Relaxed structures from a DFT study of the etch step (*NH)(*O)2SiF + HF(g) + NH3(g) → (*NH)(*O)SiF2 + *OH + NH3(g) (HF breaking the Si-O back bond, with NH3 as the proton's relay; NH in place of one of the site's O neighbours) on α-cristobalite SiO2(101) with 4.9 single silanols per nm²

They can include metastable forms, forms that only their symmetry keeps from distorting, and reference structures, such as a clean host or a free molecule. Many lattices were held, and may come from another functional. Learned potentials proposed many of the starting structures, and made any amorphous part.

A slab (2 F, 17 H, 1 N, 62 O and 32 Si atoms), relaxed in r2SCAN+rVV10 with the first 40 atoms held:
114
Lattice="12.8567 0 0 -2.0524 12.6918 0 0 0 25" pbc="T T F"
H 7.08 2.814 6
H 3.353 5.987 6
H -0.375 9.16 6
H 8.755 12.333 6
H 1.73 0.184 6.474
H 10.859 3.357 6.474
H 7.132 6.53 6.474
H 3.405 9.703 6.474
O 5.86 1.102 7.332
O 2.133 4.275 7.332
O 11.262 7.448 7.332
O 7.535 10.621 7.332
Si 6.589 2.542 7.355
Si 2.862 5.715 7.355
Si -0.866 8.888 7.355
Si 8.264 12.061 7.355
Si 2.254 0.295 7.843
O 9.267 0.518 7.774
Si 11.383 3.467 7.843
O 5.539 3.691 7.774
Si 7.656 6.64 7.843
O 1.812 6.864 7.774
Si 3.929 9.813 7.843
O 10.941 10.037 7.774
O 0 2.816 7.898
O 9.129 5.989 7.898
O 5.402 9.162 7.898
O 1.675 12.335 7.898
Si 5.232 0.017 8.345
O 2.383 1.84 8.29
Si 1.505 3.19 8.345
O 11.512 5.013 8.29
Si 10.634 6.363 8.345
O 7.785 8.186 8.29
Si 6.907 9.536 8.345
O 4.058 11.358 8.29
O 7.806 2.577 8.414
O 4.078 5.75 8.414
O 0.351 8.923 8.414
O 9.481 12.096 8.414
Si 5.371 4.891 8.849
Si 9.104 1.721 8.854
O 10.408 2.673 8.868
O 6.681 5.839 8.867
Si 1.653 8.066 8.854
O 2.955 9.023 8.863
Si 10.781 11.239 8.852
O -0.77 12.192 8.864
O 5.298 0.633 9.839
O 1.531 3.864 9.808
O 10.644 6.975 9.841
O 6.951 10.142 9.835
O 5.113 4.293 10.325
O 8.889 1.149 10.356
O 1.468 7.509 10.356
O 10.589 10.679 10.354
H 5.221 11.784 11.039
O 0.091 2.19 11.192
Si 0.851 3.621 11.246
Si 4.566 0.449 11.263
O 9.127 5.41 11.319
Si 9.991 6.783 11.304
O 5.605 8.376 11.309
Si 6.252 9.853 11.264
O 1.805 11.691 11.284
O 3.462 1.608 11.487
O 5.07 10.943 11.489
O -0.179 4.813 11.584
O 9.021 8.04 11.613
Si 9.416 1.377 11.883
Si 5.62 4.425 11.854
Si 1.955 7.702 11.892
Si 11.087 10.909 11.879
O 10.897 0.759 12.05
O 7.097 3.772 11.967
O 3.423 7.067 12.101
O -0.301 10.281 12.096
O 9.504 2.953 12.237
O -1.627 12.478 12.244
Si 12.432 1.156 12.332
Si 8.588 4.283 12.342
O 5.762 5.961 12.308
O 2.072 9.263 12.299
O 5.676 0.643 12.42
O 2.008 3.629 12.377
O 11.149 6.757 12.43
Si 4.974 7.369 12.422
O 7.416 10.015 12.391
Si 1.245 10.64 12.388
Si 3.278 2.685 12.695
O 4.597 3.614 12.809
Si -0.361 5.912 12.774
O 0.886 6.94 12.826
Si 8.752 9.162 12.753
O 10.018 10.171 12.845
N 8.418 0.5 12.954
H 6.777 12.288 13.179
Si 6.838 0.635 13.523
O -0.265 1.857 13.793
O 8.671 4.957 13.821
O 5.123 8.005 13.902
O 1.406 11.35 13.853
O 2.909 1.903 14.076
H 3.187 0.981 14.167
H 0.636 1.876 14.152
H -0.659 4.242 14.226
O -0.488 5.19 14.212
H 6.017 8.161 14.231
O 8.407 8.458 14.177
F 6.682 1.966 14.363
H 8.897 7.663 14.414
H 2.186 11.105 14.364
F 4.494 12.127 14.514
H 8.379 4.426 14.567

A slab (2 F, 17 H, 1 N, 62 O and 32 Si atoms), relaxed in r2SCAN+rVV10 with the first 40 atoms held:
114
Lattice="12.8567 0 0 -2.0524 12.6918 0 0 0 25" pbc="T T F"
H 7.08 2.814 6
H 3.353 5.987 6
H -0.375 9.16 6
H 8.755 12.333 6
H 1.73 0.184 6.474
H 10.859 3.357 6.474
H 7.132 6.53 6.474
H 3.405 9.703 6.474
O 5.86 1.102 7.332
O 2.133 4.275 7.332
O 11.262 7.448 7.332
O 7.535 10.621 7.332
Si 6.589 2.542 7.355
Si 2.862 5.715 7.355
Si -0.866 8.888 7.355
Si 8.264 12.061 7.355
Si 2.254 0.295 7.843
O 9.267 0.518 7.774
Si 11.383 3.467 7.843
O 5.539 3.691 7.774
Si 7.656 6.64 7.843
O 1.812 6.864 7.774
Si 3.929 9.813 7.843
O 10.941 10.037 7.774
O 0 2.816 7.898
O 9.129 5.989 7.898
O 5.402 9.162 7.898
O 1.675 12.335 7.898
Si 5.232 0.017 8.345
O 2.383 1.84 8.29
Si 1.505 3.19 8.345
O 11.512 5.013 8.29
Si 10.634 6.363 8.345
O 7.785 8.186 8.29
Si 6.907 9.536 8.345
O 4.058 11.358 8.29
O 7.806 2.577 8.414
O 4.078 5.75 8.414
O 0.351 8.923 8.414
O 9.481 12.096 8.414
Si 5.384 4.895 8.843
Si 9.105 1.717 8.855
O 10.41 2.672 8.864
O 6.681 5.855 8.864
Si 1.651 8.066 8.85
O 2.953 9.023 8.867
Si 10.777 11.236 8.854
O -0.774 12.191 8.868
O 5.264 0.66 9.83
O 10.732 7.001 9.818
O 6.822 10.21 9.819
O 1.517 3.774 9.851
O 8.904 1.145 10.349
O 5.221 4.296 10.331
O 1.465 7.476 10.342
O 10.557 10.661 10.35
Si 4.464 0.47 11.209
O 9.253 5.3 11.152
Si 10.06 6.7 11.244
O 1.725 11.695 11.197
O 0.058 2.131 11.338
Si 0.858 3.542 11.303
O 5.559 8.445 11.27
Si 6.33 9.866 11.318
O 3.367 1.655 11.418
O -0.139 4.771 11.61
O 9.03 7.876 11.584
Si 9.394 1.366 11.883
Si 5.715 4.476 11.86
Si 1.979 7.681 11.864
Si 11.088 10.81 11.874
O -0.282 10.212 12.009
O 5.396 11.002 12.017
O 10.819 0.619 12.084
O 7.198 3.862 12.097
O 3.446 7.048 12.077
O 9.64 2.942 12.177
O 2.108 9.253 12.227
Si 8.749 4.279 12.307
O 5.821 6.028 12.278
O 7.621 9.877 12.267
Si 1.245 10.614 12.311
O -1.695 12.368 12.316
O 5.525 0.651 12.429
Si 12.349 1.04 12.39
O 11.184 6.72 12.406
Si 4.987 7.41 12.388
O 2.001 3.586 12.457
Si 3.347 2.71 12.669
Si 8.852 8.982 12.746
O 4.646 3.664 12.757
Si -0.33 5.896 12.76
O 0.932 6.905 12.826
H 7.409 1.389 12.912
O 10.137 9.958 12.863
N 8.232 0.79 12.983
H 5.111 0.672 13.304
Si 5.684 11.905 13.34
O 8.954 4.986 13.765
O 1.384 11.295 13.785
O 12.53 1.739 13.857
O 5.123 8.055 13.867
O 3.356 1.897 14.079
H 9.852 4.936 14.125
H 2.693 1.21 14.2
O -0.65 5.197 14.195
H 8.697 7.332 14.243
H 6.011 8.182 14.226
O 8.47 8.267 14.154
H 2.194 11.111 14.272
F 6.777 11.253 14.28
F 4.398 11.856 14.28
H -0.144 4.411 14.428
H 12.168 1.268 14.612
